Relaxed structures from a DFT study of these cases:
- RuO4 adsorbed on a full inhibitor layer of isopropanol (bound by iPrOH → C3H7O* + ½ H2; 5.0 per nm²) on bare TiN(100)
- the reaction RuO4 → RuO3* + O* at a full inhibitor layer of isopropanol (bound by iPrOH → C3H7O* + ½ H2; 5.0 per nm²) on bare TiN(100)
- the reaction RuO4 → RuO3* + O* at a full inhibitor layer of isopropanol (bound by iPrOH → C3H7O* + ½ H2; 5.0 per nm²), less one molecule per cell, on bare TiN(100)

They can include metastable forms and reference structures, such as a clean host or a free molecule. Learned potentials proposed many of the starting structures, and made any amorphous part.

A slab (C24H56N80O12RuTi80), relaxed in r2SCAN+rVV10 with the first 80 atoms held:
253
Lattice="13.3585 0 0 0 13.3585 0 0 0 25" pbc="T T F"
N 0 0 6
N 6.679 0 6
Ti 4.676 0.668 6
Ti 11.355 0.668 6
N 2.672 1.336 6
N 9.351 1.336 6
Ti 0.668 2.004 6
Ti 7.347 2.004 6
N 5.343 2.672 6
N 12.023 2.672 6
Ti 3.34 3.34 6
Ti 10.019 3.34 6
N 1.336 4.008 6
N 8.015 4.008 6
Ti 6.011 4.676 6
Ti 12.691 4.676 6
N 4.008 5.343 6
N 10.687 5.343 6
Ti 2.004 6.011 6
Ti 8.683 6.011 6
N 0 6.679 6
N 6.679 6.679 6
Ti 4.676 7.347 6
Ti 11.355 7.347 6
N 2.672 8.015 6
N 9.351 8.015 6
Ti 0.668 8.683 6
Ti 7.347 8.683 6
N 5.343 9.351 6
N 12.023 9.351 6
Ti 3.34 10.019 6
Ti 10.019 10.019 6
N 1.336 10.687 6
N 8.015 10.687 6
Ti 6.011 11.355 6
Ti 12.691 11.355 6
N 4.008 12.023 6
N 10.687 12.023 6
Ti 2.004 12.691 6
Ti 8.683 12.691 6
Ti 0 0 8.112
Ti 6.679 0 8.112
N 4.676 0.668 8.112
N 11.355 0.668 8.112
Ti 2.672 1.336 8.112
Ti 9.351 1.336 8.112
N 0.668 2.004 8.112
N 7.347 2.004 8.112
Ti 5.343 2.672 8.112
Ti 12.023 2.672 8.112
N 3.34 3.34 8.112
N 10.019 3.34 8.112
Ti 1.336 4.008 8.112
Ti 8.015 4.008 8.112
N 6.011 4.676 8.112
N 12.691 4.676 8.112
Ti 4.008 5.343 8.112
Ti 10.687 5.343 8.112
N 2.004 6.011 8.112
N 8.683 6.011 8.112
Ti 0 6.679 8.112
Ti 6.679 6.679 8.112
N 4.676 7.347 8.112
N 11.355 7.347 8.112
Ti 2.672 8.015 8.112
Ti 9.351 8.015 8.112
N 0.668 8.683 8.112
N 7.347 8.683 8.112
Ti 5.343 9.351 8.112
Ti 12.023 9.351 8.112
N 3.34 10.019 8.112
N 10.019 10.019 8.112
Ti 1.336 10.687 8.112
Ti 8.015 10.687 8.112
N 6.011 11.355 8.112
N 12.691 11.355 8.112
Ti 4.008 12.023 8.112
Ti 10.687 12.023 8.112
N 2.004 12.691 8.112
N 8.683 12.691 8.112
N -0.001 0.002 10.226
N 6.67 0 10.237
Ti 4.646 0.687 10.237
Ti 11.362 0.665 10.231
N 2.673 1.337 10.237
Ti 0.708 1.996 10.234
Ti 7.349 2.013 10.223
N 12.035 2.669 10.238
Ti 3.332 3.318 10.228
Ti 10.016 3.346 10.224
N 8.014 4.011 10.225
Ti 6.006 4.682 10.237
Ti 12.697 4.67 10.223
N 4.009 5.342 10.246
Ti 2.015 6.002 10.234
Ti 8.687 6.009 10.234
N 0.007 6.686 10.238
Ti 11.351 7.332 10.223
Ti 4.679 7.377 10.229
N 9.344 8.017 10.23
Ti 0.672 8.712 10.223
Ti 7.313 8.657 10.22
Ti 10.05 10.009 10.225
N 1.34 10.686 10.234
N 8.013 10.687 10.246
Ti 5.968 11.34 10.213
Ti 12.716 11.357 10.234
N 4.006 12.023 10.229
N 10.692 12.021 10.235
Ti 8.692 12.723 10.217
N 9.357 1.342 10.258
N 5.345 2.675 10.261
N 1.34 4.008 10.257
N 10.689 5.342 10.257
N 6.674 6.674 10.267
N 2.669 8.015 10.262
N 12.026 9.348 10.259
N 5.337 9.353 10.27
Ti 3.334 10.018 10.255
Ti 2.007 12.689 10.284
Ti 6.71 0.023 12.223
Ti 12.026 2.691 12.218
Ti 8.027 4.017 12.221
Ti 4.013 5.333 12.245
Ti 13.352 6.67 12.213
Ti 9.355 8 12.215
Ti 8.009 10.689 12.223
Ti 10.658 12.02 12.229
N 4.707 0.681 12.288
N 11.352 0.678 12.316
N 0.648 2.036 12.3
N 7.372 2.006 12.301
N 10.029 3.347 12.315
N 3.355 3.358 12.335
N 6.018 4.667 12.302
N 12.692 4.682 12.313
N 1.998 6.004 12.296
N 8.677 6.015 12.334
N 4.665 7.346 12.312
N 11.348 7.321 12.311
N 0.646 8.675 12.313
N 7.367 8.672 12.304
N 3.355 9.996 12.288
N 10 10.018 12.338
N 12.651 11.345 12.283
N 6.024 11.377 12.302
N 2.008 12.686 12.27
N 8.677 12.685 12.333
Ti 13.319 0.01 12.638
Ti 9.362 1.34 12.586
Ti 5.377 2.663 12.61
Ti 10.697 5.339 12.615
Ti 6.663 6.671 12.609
Ti 2.675 8.006 12.599
Ti 5.353 9.345 12.579
Ti 11.992 9.342 12.579
Ti 1.307 10.639 12.617
Ti 4.063 12.009 12.627
Ti 2.679 1.382 12.653
Ti 1.332 4.036 12.651
Ru 1.949 12.746 14.24
H 3.638 5.888 14.348
O 2.623 1.297 14.402
O 9.438 1.292 14.399
O 5.538 2.566 14.391
O 1.282 4.076 14.431
O 10.654 5.213 14.421
O 6.435 6.598 14.405
O 2.491 8.022 14.374
O 11.866 9.285 14.373
O 5.549 9.443 14.364
H 8.24 10.081 14.412
O 1.316 10.831 14.35
O 3.882 12.084 14.362
O 0.004 13.308 14.393
H 7.233 0.431 14.557
H 8.198 3.808 14.561
H 11.185 12.411 14.551
H 12.251 3.079 14.704
H 9.37 8.124 14.683
H 7.161 11.506 14.714
H 4.813 4.558 14.814
H 5.482 13.31 14.824
H 0.314 6.555 14.926
H 9.449 12.179 15.021
C 4.366 5.515 15.084
H 0.822 8.95 15.083
C 7.545 10.567 15.112
C 6.359 0.465 15.224
H 0.032 1.792 15.202
H 8.201 5.485 15.191
H 10.337 10.277 15.246
H 10.402 3.407 15.314
C 10.401 12.632 15.289
H 11.2 1.233 15.415
C 8.566 4.474 15.358
C 5.42 6.563 15.398
H 4.938 7.546 15.396
C 1.57 8.24 15.435
C 10.966 9.407 15.443
C 10.214 0.767 15.457
C 6.015 1.907 15.547
C 12.955 2.75 15.481
C 10.075 4.439 15.454
H 10.681 7.273 15.503
C 10.079 8.179 15.524
C 6.401 9.632 15.463
C 0.65 3.807 15.665
H 6.836 8.656 15.714
C 0.903 6.932 15.771
H 6.927 2.427 15.861
H 0.16 4.732 15.98
H 3.742 5.342 15.962
H 1.649 6.177 16.017
H 8.14 10.789 16
H 6.659 13.293 16.132
H 10.761 12.185 16.217
H 8.12 4.089 16.276
H 2.794 9.763 16.291
H 4.086 1.438 16.35
H 2.203 2.514 16.352
H 12.38 2.635 16.403
H 9.466 8.196 16.429
H 5.084 11.075 16.357
H 0.223 7.048 16.618
C 2.299 8.848 16.612
C 5.616 10.167 16.65
H 12.466 10.449 16.575
C 4.978 1.987 16.652
C 1.664 3.388 16.713
C 11.744 9.645 16.728
C 9.559 1.086 16.793
H 4.7 3.023 16.848
C 10.549 4.928 16.817
H 11.627 5.091 16.814
C 6.026 6.29 16.77
H 8.636 0.518 16.917
H 9.319 2.146 16.865
H 2.377 4.185 16.924
H 6.312 5.242 16.869
H 6.909 6.907 16.945
H 3.04 8.149 17.012
H 12.287 8.744 17.018
H 4.886 9.434 16.985
H 10.057 5.861 17.095
H 1.589 9.091 17.407
H 5.29 6.516 17.545
H 11.068 9.916 17.542
H 6.29 10.386 17.481
H 10.235 0.828 17.611
H 5.38 1.554 17.571
H 1.148 3.142 17.644
H 10.316 4.183 17.581

A slab (C24H56N80O8Ti80), relaxed in r2SCAN+rVV10 with the first 80 atoms held:
248
Lattice="13.3585 0 0 0 13.3585 0 0 0 25" pbc="T T F"
N 0 0 6
N 6.679 0 6
Ti 4.676 0.668 6
Ti 11.355 0.668 6
N 2.672 1.336 6
N 9.351 1.336 6
Ti 0.668 2.004 6
Ti 7.347 2.004 6
N 5.343 2.672 6
N 12.023 2.672 6
Ti 3.34 3.34 6
Ti 10.019 3.34 6
N 1.336 4.008 6
N 8.015 4.008 6
Ti 6.011 4.676 6
Ti 12.691 4.676 6
N 4.008 5.343 6
N 10.687 5.343 6
Ti 2.004 6.011 6
Ti 8.683 6.011 6
N 0 6.679 6
N 6.679 6.679 6
Ti 4.676 7.347 6
Ti 11.355 7.347 6
N 2.672 8.015 6
N 9.351 8.015 6
Ti 0.668 8.683 6
Ti 7.347 8.683 6
N 5.343 9.351 6
N 12.023 9.351 6
Ti 3.34 10.019 6
Ti 10.019 10.019 6
N 1.336 10.687 6
N 8.015 10.687 6
Ti 6.011 11.355 6
Ti 12.691 11.355 6
N 4.008 12.023 6
N 10.687 12.023 6
Ti 2.004 12.691 6
Ti 8.683 12.691 6
Ti 0 0 8.112
Ti 6.679 0 8.112
N 4.676 0.668 8.112
N 11.355 0.668 8.112
Ti 2.672 1.336 8.112
Ti 9.351 1.336 8.112
N 0.668 2.004 8.112
N 7.347 2.004 8.112
Ti 5.343 2.672 8.112
Ti 12.023 2.672 8.112
N 3.34 3.34 8.112
N 10.019 3.34 8.112
Ti 1.336 4.008 8.112
Ti 8.015 4.008 8.112
N 6.011 4.676 8.112
N 12.691 4.676 8.112
Ti 4.008 5.343 8.112
Ti 10.687 5.343 8.112
N 2.004 6.011 8.112
N 8.683 6.011 8.112
Ti 0 6.679 8.112
Ti 6.679 6.679 8.112
N 4.676 7.347 8.112
N 11.355 7.347 8.112
Ti 2.672 8.015 8.112
Ti 9.351 8.015 8.112
N 0.668 8.683 8.112
N 7.347 8.683 8.112
Ti 5.343 9.351 8.112
Ti 12.023 9.351 8.112
N 3.34 10.019 8.112
N 10.019 10.019 8.112
Ti 1.336 10.687 8.112
Ti 8.015 10.687 8.112
N 6.011 11.355 8.112
N 12.691 11.355 8.112
Ti 4.008 12.023 8.112
Ti 10.687 12.023 8.112
N 2.004 12.691 8.112
N 8.683 12.691 8.112
N 6.68 -0.001 10.227
N 13.354 0.003 10.239
Ti 4.688 0.714 10.208
Ti 11.332 0.675 10.215
N 2.673 1.337 10.229
Ti 0.689 2.044 10.215
Ti 7.36 2.015 10.233
N 12.025 2.674 10.231
Ti 3.34 3.34 10.233
Ti 10.014 3.346 10.235
N 8.015 4.014 10.235
Ti 6.01 4.676 10.243
Ti 12.685 4.682 10.225
N 4.013 5.35 10.239
Ti 2.013 6.006 10.235
Ti 8.685 6.011 10.243
N 0.003 6.68 10.238
Ti 11.35 7.343 10.233
Ti 4.687 7.368 10.24
N 9.341 8.015 10.236
Ti 0.66 8.687 10.232
Ti 7.313 8.659 10.229
Ti 3.353 9.971 10.209
Ti 10.04 10.006 10.232
N 1.342 10.684 10.239
N 8.021 10.685 10.239
Ti 6 11.328 10.211
Ti 12.674 11.324 10.213
N 4.006 12.023 10.237
N 10.685 12.021 10.226
Ti 2.005 12.689 10.233
Ti 8.696 12.722 10.22
N 9.351 1.345 10.267
N 5.35 2.68 10.267
N 1.339 4.018 10.267
N 10.685 5.345 10.268
N 6.677 6.673 10.275
N 2.668 8.007 10.272
N 12.023 9.343 10.268
N 5.344 9.35 10.272
Ti 6.69 0.015 12.201
Ti 2.669 1.339 12.227
Ti 12.026 2.671 12.211
Ti 8.018 4.01 12.24
Ti 4.009 5.318 12.241
Ti -0.001 6.679 12.224
Ti 9.36 8.004 12.231
Ti 1.325 10.691 12.223
Ti 8.001 10.702 12.222
Ti 4 12.027 12.211
Ti 10.691 12.028 12.215
Ti 0.016 13.353 12.208
N 4.672 0.654 12.311
N 11.376 0.667 12.322
N 0.662 1.996 12.333
N 7.356 1.998 12.333
N 3.353 3.333 12.324
N 10.03 3.333 12.326
N 6.01 4.659 12.32
N 12.694 4.675 12.32
N 1.997 6.002 12.318
N 8.672 6.016 12.338
N 11.352 7.333 12.332
N 4.668 7.353 12.311
N 0.651 8.69 12.327
N 7.357 8.687 12.332
N 3.331 10.037 12.316
N 10.008 10.026 12.337
N 6.015 11.39 12.304
N 12.695 11.369 12.344
N 2.003 12.69 12.395
N 8.682 12.686 12.357
Ti 9.376 1.315 12.589
Ti 5.349 2.646 12.575
Ti 1.332 4.008 12.588
Ti 10.698 5.336 12.6
Ti 6.658 6.686 12.605
Ti 2.675 8.022 12.579
Ti 5.346 9.383 12.555
Ti 12.009 9.361 12.579
O 9.46 1.239 14.43
O 5.387 2.506 14.408
O 1.389 3.951 14.403
O 10.64 5.237 14.417
H 3.681 5.835 14.399
O 6.452 6.61 14.419
O 2.612 8.011 14.369
O 11.863 9.364 14.412
O 5.456 9.555 14.376
H 8.397 3.517 14.477
H 9.176 8.377 14.485
H 8.157 10.273 14.465
H 11.105 12.338 14.598
H 5.755 13.182 14.588
H 1.66 1.212 14.672
H 4.877 4.554 14.893
H 7.04 11.614 14.885
H 3.176 2.129 14.973
H 12.804 2.328 15.14
H 8.121 5.206 15.063
H 0.032 7.5 15.087
C 4.41 5.504 15.154
H 10.443 7.348 15.205
H 10.286 10.389 15.191
C 7.445 10.658 15.207
H 7.084 1.819 15.285
C 8.608 4.252 15.267
C 9.896 8.284 15.313
H 0.852 9.848 15.268
H 11.776 0.402 15.399
C 2.183 1.887 15.361
H 10.585 3.447 15.38
C 10.106 4.433 15.444
H 1.143 6.134 15.404
C 5.443 6.594 15.414
H 4.928 7.559 15.364
C 10.852 9.466 15.383
H 8.84 12.926 15.41
C 9.622 0.338 15.493
C 5.545 0.356 15.519
C 5.999 1.807 15.463
C 6.336 9.647 15.459
C 10.982 13.013 15.452
C 1.376 3.163 15.56
C 2.034 8.088 15.639
H 6.815 8.669 15.588
H 4.467 0.286 15.688
C 0.848 7.136 15.722
H 2.541 10.174 15.765
C 13.294 2.882 15.949
C 1.668 9.537 15.928
H 3.793 5.339 16.042
H 12.757 3.818 16.092
H 8.038 10.817 16.112
H 8.17 3.821 16.169
H 9.27 8.231 16.208
H 2.303 1.35 16.306
H 11.13 12.407 16.348
H 6.061 13.195 16.329
H 1.851 3.748 16.364
H 2.799 7.764 16.365
H 5.074 10.974 16.6
H 0.467 7.081 16.746
C 5.547 9.996 16.714
C 9.457 1.062 16.824
C 5.689 2.496 16.784
H 6.019 3.532 16.768
C 10.411 5.057 16.801
C 6.083 6.427 16.787
C 11.485 9.566 16.764
H 12.221 10.37 16.786
H 8.507 1.592 16.865
H 13.23 2.286 16.863
H 11.452 5.378 16.855
H 6.564 5.453 16.879
H 4.762 9.257 16.881
H 10.263 1.788 16.959
H 4.612 2.488 16.969
H 9.776 5.928 16.975
H 6.844 7.189 16.96
H 11.99 8.632 17.018
H 1.331 9.657 16.96
H 10.722 9.765 17.522
H 6.184 1.984 17.613
H 10.225 4.335 17.6
H 5.326 6.514 17.569
H 6.196 10.019 17.593
H 9.494 0.349 17.652

A slab (C24H56N80O8Ti80), relaxed in r2SCAN+rVV10 with the first 80 atoms held:
248
Lattice="13.3585 0 0 0 13.3585 0 0 0 25" pbc="T T F"
N 0 0 6
N 6.679 0 6
Ti 4.676 0.668 6
Ti 11.355 0.668 6
N 2.672 1.336 6
N 9.351 1.336 6
Ti 0.668 2.004 6
Ti 7.347 2.004 6
N 5.343 2.672 6
N 12.023 2.672 6
Ti 3.34 3.34 6
Ti 10.019 3.34 6
N 1.336 4.008 6
N 8.015 4.008 6
Ti 6.011 4.676 6
Ti 12.691 4.676 6
N 4.008 5.343 6
N 10.687 5.343 6
Ti 2.004 6.011 6
Ti 8.683 6.011 6
N 0 6.679 6
N 6.679 6.679 6
Ti 4.676 7.347 6
Ti 11.355 7.347 6
N 2.672 8.015 6
N 9.351 8.015 6
Ti 0.668 8.683 6
Ti 7.347 8.683 6
N 5.343 9.351 6
N 12.023 9.351 6
Ti 3.34 10.019 6
Ti 10.019 10.019 6
N 1.336 10.687 6
N 8.015 10.687 6
Ti 6.011 11.355 6
Ti 12.691 11.355 6
N 4.008 12.023 6
N 10.687 12.023 6
Ti 2.004 12.691 6
Ti 8.683 12.691 6
Ti 0 0 8.112
Ti 6.679 0 8.112
N 4.676 0.668 8.112
N 11.355 0.668 8.112
Ti 2.672 1.336 8.112
Ti 9.351 1.336 8.112
N 0.668 2.004 8.112
N 7.347 2.004 8.112
Ti 5.343 2.672 8.112
Ti 12.023 2.672 8.112
N 3.34 3.34 8.112
N 10.019 3.34 8.112
Ti 1.336 4.008 8.112
Ti 8.015 4.008 8.112
N 6.011 4.676 8.112
N 12.691 4.676 8.112
Ti 4.008 5.343 8.112
Ti 10.687 5.343 8.112
N 2.004 6.011 8.112
N 8.683 6.011 8.112
Ti 0 6.679 8.112
Ti 6.679 6.679 8.112
N 4.676 7.347 8.112
N 11.355 7.347 8.112
Ti 2.672 8.015 8.112
Ti 9.351 8.015 8.112
N 0.668 8.683 8.112
N 7.347 8.683 8.112
Ti 5.343 9.351 8.112
Ti 12.023 9.351 8.112
N 3.34 10.019 8.112
N 10.019 10.019 8.112
Ti 1.336 10.687 8.112
Ti 8.015 10.687 8.112
N 6.011 11.355 8.112
N 12.691 11.355 8.112
Ti 4.008 12.023 8.112
Ti 10.687 12.023 8.112
N 2.004 12.691 8.112
N 8.683 12.691 8.112
N 6.678 -0.001 10.227
N 13.353 0.002 10.24
Ti 4.688 0.716 10.208
Ti 11.33 0.675 10.22
N 2.672 1.336 10.225
Ti 0.686 2.044 10.212
Ti 7.357 2.013 10.228
N 12.024 2.674 10.231
Ti 3.335 3.342 10.239
Ti 10.018 3.346 10.232
N 8.014 4.014 10.238
Ti 6.003 4.677 10.242
Ti 12.69 4.68 10.229
N 4.011 5.35 10.242
Ti 2.012 6.003 10.243
Ti 8.683 6.015 10.235
N 0.004 6.678 10.239
Ti 11.355 7.342 10.228
Ti 4.689 7.366 10.244
N 9.342 8.017 10.237
Ti 0.662 8.684 10.233
Ti 7.309 8.658 10.226
Ti 3.354 9.969 10.21
Ti 10.039 10.006 10.228
N 1.342 10.682 10.238
N 8.02 10.685 10.237
Ti 6.001 11.328 10.21
Ti 12.675 11.323 10.211
N 4.006 12.023 10.237
N 10.685 12.021 10.229
Ti 2.003 12.688 10.231
Ti 8.695 12.724 10.215
N 9.349 1.346 10.265
N 5.347 2.681 10.267
N 1.338 4.016 10.266
N 10.686 5.345 10.266
N 6.677 6.673 10.272
N 2.669 8.005 10.274
N 5.343 9.35 10.273
N 12.024 9.343 10.266
Ti 6.69 0.014 12.199
Ti 2.667 1.335 12.218
Ti 12.023 2.671 12.212
Ti 8.016 4.009 12.227
Ti 4.006 5.321 12.246
Ti 0.005 6.675 12.228
Ti 9.358 8.012 12.225
Ti 1.325 10.691 12.223
Ti 7.998 10.703 12.218
Ti 4.001 12.027 12.21
Ti 10.687 12.023 12.215
Ti 0.016 13.351 12.21
N 4.672 0.654 12.314
N 11.367 0.664 12.329
N 0.658 1.991 12.323
N 7.355 2.003 12.337
N 3.342 3.333 12.342
N 10.023 3.34 12.336
N 6.011 4.66 12.322
N 12.704 4.67 12.328
N 1.997 5.997 12.328
N 8.673 6.016 12.334
N 11.352 7.34 12.324
N 4.675 7.35 12.318
N 0.654 8.689 12.328
N 7.36 8.687 12.33
N 3.334 10.037 12.315
N 10.008 10.026 12.338
N 6.016 11.392 12.3
N 12.694 11.37 12.342
N 8.68 12.686 12.344
N 2.002 12.688 12.39
Ti 9.366 1.327 12.586
Ti 5.345 2.646 12.588
Ti 1.326 3.99 12.626
Ti 10.693 5.353 12.582
Ti 6.674 6.68 12.623
Ti 2.68 8.025 12.578
Ti 5.351 9.383 12.555
Ti 12.011 9.358 12.573
O 9.451 1.211 14.436
O 5.39 2.511 14.412
O 1.393 3.852 14.447
O 10.707 5.294 14.391
H 3.74 5.839 14.449
O 6.509 6.613 14.434
O 2.629 8.021 14.368
O 11.881 9.382 14.403
O 5.472 9.578 14.372
H 8.158 10.384 14.448
H 2.218 1.13 14.591
H 9.251 8.357 14.591
H 12.01 0.682 14.761
H 9.936 12.624 14.847
H 5.268 13.194 14.76
H 8.534 3.755 14.904
H 7.012 11.706 14.869
H 4.959 4.592 14.961
H 7.052 1.57 15.12
H 10.926 3.377 15.058
H 13.354 7.657 15.058
H 10.317 10.476 15.112
C 4.479 5.538 15.208
H 0.922 9.937 15.207
C 7.435 10.754 15.189
C 9.974 0.266 15.33
H 0.653 1.519 15.324
H 3.145 3.258 15.304
H 1.047 6.235 15.329
C 1.731 1.658 15.42
C 6.015 1.769 15.434
C 10.551 4.349 15.419
C 5.504 6.637 15.432
H 10.514 7.447 15.437
H 4.991 7.601 15.353
C 9.951 8.381 15.44
C 10.893 9.576 15.382
C 6.355 9.712 15.45
C 2.066 3.142 15.466
C 2.024 8.136 15.623
H 6.866 8.752 15.587
C 5.288 0.452 15.663
C 11.425 0.577 15.676
C 9.076 4.204 15.744
C 0.794 7.239 15.679
H 2.613 10.202 15.73
C 1.713 9.603 15.887
H 4.254 0.642 15.959
H 8.645 5.185 15.956
H 3.88 5.389 16.11
H 8.029 10.924 16.09
H 11.489 1.513 16.237
H 2.066 1.162 16.334
H 12.405 4.953 16.318
H 9.318 8.42 16.332
H 11.86 13.136 16.281
H 2.756 7.786 16.37
H 8.09 13.339 16.359
H 6.547 3.534 16.546
H 5.774 13.241 16.458
C 9.127 0.213 16.593
H 8.928 3.546 16.604
C 11.372 4.785 16.621
H 5.048 11.003 16.581
C 6.037 2.588 16.714
H 0.411 7.161 16.7
C 11.549 9.821 16.734
C 5.559 10.046 16.704
H 12.267 10.639 16.662
C 1.691 3.711 16.827
H 1.815 4.794 16.845
C 6.142 6.504 16.809
H 6.573 5.513 16.946
H 6.934 7.24 16.948
H 4.804 9.279 16.885
H 1.36 9.753 16.91
H 5.017 2.798 17.046
H 10.975 5.715 17.036
H 9.159 1.184 17.094
H 0.649 3.483 17.061
H 12.08 8.927 17.067
H 9.51 12.813 17.281
H 11.351 4.022 17.405
H 6.559 2.048 17.507
H 10.797 10.079 17.483
H 2.322 3.276 17.605
H 5.389 6.659 17.586
H 6.21 10.105 17.58
